Relaxed surfaces of LiCuNb2S4 (R-3m)

Miller indices refer to the conventional cell with roughly a = 3.4 Å, c = 41.5 Å. A slab's termination, or an adsorbate's site, needn't be the most stable one. Unless it was free, the lattice is the bulk crystal's, which may come from another functional.

A (10-14) slab (4 Cu, 4 Li, 8 Nb and 16 S atoms), relaxed in r2SCAN with the first 12 atoms held:
32
Lattice="3.3643 0 0 0 14.3486 0 0 0 27.0578" pbc="T T F"
S 0 7.656 11.547
Cu 0 5.597 12.127
Li 0 12.771 12.127
S 0 3.537 12.706
Nb 0 9.667 13
S 0 0.536 13.55
S 1.682 11.446 13.508
Nb 1.682 2.315 14.058
S 1.682 8.445 14.352
Cu 1.682 6.385 14.931
Li 1.682 13.56 14.931
S 1.682 4.326 15.511
Nb 0 8.182 7.715
S 1.682 9.967 7.859
S 1.682 6.762 8.783
Li 1.682 11.943 9.472
S 1.682 2.73 9.911
Cu 1.682 4.879 9.86
Nb 1.682 8.87 10.158
S 0 10.655 10.703
S 1.682 14.082 10.669
Nb 0 1.507 11.262
Nb 1.682 10.476 15.796
S 1.682 1.327 16.355
S 0 12.249 16.389
Nb 0 3.113 16.9
S 0 9.252 17.147
Cu 0 7.103 17.198
Li 0 0.04 17.586
S 0 5.22 18.275
S 0 2.016 19.199
Nb 1.682 3.8 19.343

A (01-12) slab (4 Cu, 4 Li, 8 Nb and 16 S atoms), relaxed in r2SCAN with the first 16 atoms held:
32
Lattice="3.3643 0 0 0 13.9486 0 0 0 24.8996" pbc="T T F"
S 1.682 0.957 10.275
Nb 0 9.944 10.558
S 1.682 4.044 10.709
Cu 1.682 6.163 11.007
Li 0 13.137 11.007
S 1.682 8.281 11.305
Nb 0 2.382 11.456
S 1.682 11.368 11.739
S 0 0.552 13.16
Nb 1.682 9.538 13.443
S 0 3.639 13.594
Cu 0 5.757 13.892
Li 1.682 12.731 13.892
S 0 7.876 14.19
Nb 1.682 1.976 14.341
S 0 10.963 14.624
S 0 1.422 7.338
S 0 4.437 7.805
Nb 1.682 10.199 7.968
Li 1.682 13.784 8.054
S 0 8.517 8.473
Nb 1.682 2.781 8.573
Cu 0 6.378 8.696
S 0 11.809 8.764
S 1.682 0.111 16.136
Cu 1.682 5.542 16.204
Nb 0 9.14 16.327
S 1.682 3.403 16.427
Li 0 12.085 16.845
Nb 0 1.721 16.932
S 1.682 7.483 17.094
S 1.682 10.498 17.562

A (11-26) slab (7 Cu, 7 Li, 14 Nb and 28 S atoms), relaxed in r2SCAN with the first 22 atoms held:
56
Lattice="5.8272 0 0 1.9424 14.2165 0 0 0 27.0742" pbc="T T F"
S 3.885 3.039 11.396
S 6.798 10.623 11.512
Cu 3.885 5.118 11.903
Li 4.856 12.226 11.903
S 2.914 13.829 12.293
S 3.885 7.196 12.409
Nb 2.914 1.142 12.666
Nb 1.942 8.695 12.774
S 0.971 2.641 13.031
S 3.885 10.225 13.147
Cu 0.971 4.72 13.537
Li 1.942 11.828 13.537
S 5.827 13.431 13.927
S 0.971 6.798 14.043
Nb 5.827 0.744 14.3
Nb 4.856 8.297 14.408
S 3.885 2.243 14.665
S 6.798 9.827 14.781
Cu 3.885 4.322 15.171
Li 4.856 11.43 15.171
S 2.914 13.033 15.562
S 3.885 6.4 15.678
S 3.886 0.771 7.368
Nb 5.658 2.205 8.048
S 3.905 3.852 8.11
Li 4.855 13.126 8.626
S 0.982 0.313 9.035
Cu 4.032 5.73 9.143
S 3.922 7.872 9.131
Nb 2.87 1.92 9.378
S 3.87 11.009 9.702
S 1 3.463 9.775
Nb 2.113 9.29 9.811
Li 2.115 12.619 10.374
Cu 6.341 5.351 10.7
S 5.832 14.213 10.663
S 6.724 7.468 10.855
Nb 5.846 1.531 11.007
Nb 4.905 9.082 11.109
Nb 2.865 0.358 15.965
Nb 1.923 7.908 16.068
S 1.045 1.971 16.219
Cu 1.429 4.089 16.374
S 3.88 9.444 16.411
Li 1.77 11.038 16.7
Nb 5.656 0.149 17.263
S 0.942 5.977 17.3
S 5.842 12.647 17.373
Nb 4.9 7.519 17.696
S 3.848 1.567 17.943
Cu 3.738 3.71 17.932
S 6.788 9.127 18.039
Li 4.857 10.53 18.448
S 3.865 5.587 18.965
Nb 2.112 7.234 19.026
S 3.884 8.669 19.706

A (01-15) slab (8 Cu, 8 Li, 16 Nb and 32 S atoms), relaxed in r2SCAN with the first 26 atoms held:
64
Lattice="6.7286 0 0 1.6822 14.6414 0 0 0 25.7747" pbc="T T F"
S 3.364 5.957 10.848
S 6.729 5.957 10.848
S 3.364 12.655 11.144
S 6.729 12.655 11.144
Li 1.682 10.776 11.513
Li 5.046 10.776 11.513
S 3.364 8.898 11.882
S 6.729 8.898 11.882
S 1.682 0.954 12.178
S 5.046 0.954 12.178
Nb 1.682 13.818 12.582
Nb 5.046 13.818 12.582
Cu 1.682 2.972 12.887
Cu 5.046 2.972 12.887
Nb 3.364 6.768 13.192
Nb 6.729 6.768 13.192
S 1.682 4.991 13.597
S 5.046 4.991 13.597
S 1.682 11.688 13.893
S 5.046 11.688 13.893
Li 3.364 9.81 14.262
Li 6.729 9.81 14.262
S 1.682 7.931 14.631
S 5.046 7.931 14.631
S 1.682 14.629 14.926
S 5.046 14.629 14.926
Nb 3.355 8.505 7.928
Nb 6.738 8.505 7.929
S 5.046 6.731 7.958
S 1.682 6.744 8.09
S 1.681 13.726 8.362
S 5.048 13.729 8.361
Li 3.366 12.02 8.747
Li 6.727 12.021 8.749
S 1.682 9.927 9.036
S 5.046 9.937 9.013
S 3.361 1.958 9.413
S 6.732 1.956 9.413
Cu 5.046 5.09 9.479
Nb 1.683 0.163 9.838
Nb 5.046 0.169 9.847
Nb 1.682 7.745 10.375
Nb 5.046 7.772 10.367
Cu 3.178 3.796 10.499
Cu 6.915 3.796 10.497
Cu 3.551 2.148 15.276
Cu 6.542 2.149 15.278
Nb 3.364 12.814 15.408
Nb 6.729 12.841 15.4
Nb 1.683 5.776 15.928
Nb 5.046 5.781 15.936
Cu 1.682 0.855 16.296
S 3.367 3.987 16.362
S 6.726 3.988 16.362
S 6.728 10.659 16.739
S 3.364 10.649 16.762
Li 1.684 8.565 17.026
Li 5.045 8.566 17.027
S 3.363 6.857 17.414
S 6.73 6.86 17.413
S 6.728 13.842 17.684
Nb 1.673 12.081 17.845
Nb 5.055 12.081 17.846
S 3.364 13.855 17.816

A (10-11) slab (8 Cu, 8 Li, 16 Nb and 32 S atoms), relaxed in r2SCAN with the first 26 atoms held:
64
Lattice="6.7286 0 0 -1.6822 13.8468 0 0 0 26.4056" pbc="T T F"
S 1.682 12.474 11.381
S 5.046 12.474 11.381
S 1.682 9.364 11.6
S 5.046 9.364 11.6
Cu 1.682 7.23 11.75
Cu 5.046 7.23 11.75
S 1.682 5.096 11.9
S 5.046 5.096 11.9
S 1.682 1.986 12.118
S 5.046 1.986 12.118
Nb 0 3.625 12.977
Nb 3.364 3.625 12.977
Li 0 0.409 13.203
Li 3.364 0.409 13.203
Nb 1.682 11.039 13.429
Nb 5.046 11.039 13.429
S 0 12.678 14.287
S 3.364 12.678 14.287
S 0 9.568 14.506
S 3.364 9.568 14.506
Cu 0 7.434 14.656
Cu 3.364 7.434 14.656
S 0 5.3 14.806
S 3.364 5.3 14.806
S 0 2.191 15.025
S 3.364 2.191 15.025
Li 6.623 0.059 7.675
Nb 5.332 10.527 7.949
Nb 1.44 10.537 7.957
S 3.391 12.157 8.197
S 0.02 12.419 8.407
S 3.385 9.049 8.586
S -0.005 4.79 8.92
S 0.017 8.889 8.922
S 3.363 4.895 9.003
S -0.013 1.778 9.195
S 3.363 1.831 9.152
Cu 3.392 7.009 9.269
Cu -0.021 6.841 9.499
Li 4.965 0.248 10.149
Nb 1.692 3.406 10.077
Nb 5.029 3.407 10.079
Li 1.73 0.318 10.228
Nb -0.015 10.83 10.481
Nb 3.382 10.832 10.502
Nb 1.697 3.835 15.925
Nb 5.029 3.832 15.904
Li 1.634 0.5 16.177
Li 5.127 0.569 16.257
Nb -0.01 11.259 16.329
Nb 3.381 11.258 16.326
Cu 1.703 7.823 16.906
Cu 5.019 7.655 17.137
S 1.695 12.886 17.21
S 5.048 12.833 17.254
S 5.048 9.769 17.402
S 1.665 5.775 17.484
S 1.687 9.874 17.485
S 5.026 5.616 17.819
S 1.663 2.245 17.999
S 5.019 2.507 18.209
Nb 0.243 4.128 18.449
Nb 3.079 4.138 18.457
Li 3.469 0.758 18.731

A (20-25) slab (8 Cu, 8 Li, 16 Nb and 32 S atoms), relaxed in r2SCAN with the first 27 atoms held:
64
Lattice="3.3643 0 0 -1.6822 28.049 0 0 0 28.0115" pbc="T T F"
Nb 0 24.369 11.694
Cu 1.682 6.634 11.854
Nb 1.682 16.948 12.013
S 1.682 4.527 12.224
S 1.682 26.088 12.378
Li 1.682 13.772 12.571
S 1.682 1.457 12.764
S 1.682 23.018 12.918
Nb 1.682 10.597 13.129
Cu 1.682 20.911 13.288
Nb 0 3.176 13.448
S 1.682 18.804 13.659
S 0 12.316 13.813
Li 0 0 14.006
S 1.682 15.733 14.198
S 0 9.245 14.353
Nb 1.682 24.873 14.564
Cu 0 7.138 14.723
Nb 0 17.452 14.882
S 0 5.031 15.094
S 0 26.592 15.248
Li 0 14.277 15.441
S 0 1.961 15.633
S 0 23.522 15.788
Nb 0 11.101 15.999
Cu 0 21.415 16.158
Nb 1.682 3.68 16.317
Nb 1.682 9.666 7.729
S 0 11.426 8.055
S 0 8.146 8.646
Li 1.682 27.081 8.66
Nb 1.682 23.784 9.119
S 0 4.029 9.364
S 0 25.577 9.369
Cu 0 6.17 9.535
S 0 0.985 9.829
Li 0 13.228 9.853
Nb 0 10.098 10.232
S 0 22.365 10.151
Nb 1.682 2.683 10.59
S 0 18.278 10.781
S 1.682 11.818 10.949
Cu 0 20.404 11.042
Li 0 27.629 11.162
S 0 15.234 11.256
S 1.682 8.752 11.498
S 0 19.297 16.514
S 1.682 12.812 16.757
Cu 1.682 7.642 16.991
Li 1.682 0.396 17.144
S 0 16.23 17.061
S 1.682 9.769 17.23
Nb 0 25.365 17.429
Nb 1.682 17.948 17.781
S 1.682 5.679 17.876
Li 1.682 14.819 18.156
S 1.682 27.007 18.2
Cu 1.682 21.864 18.474
S 1.682 2.467 18.553
S 1.682 23.996 18.656
Nb 0 4.208 18.841
S 1.682 19.894 19.371
S 1.682 16.615 19.953
Nb 0 18.372 20.284
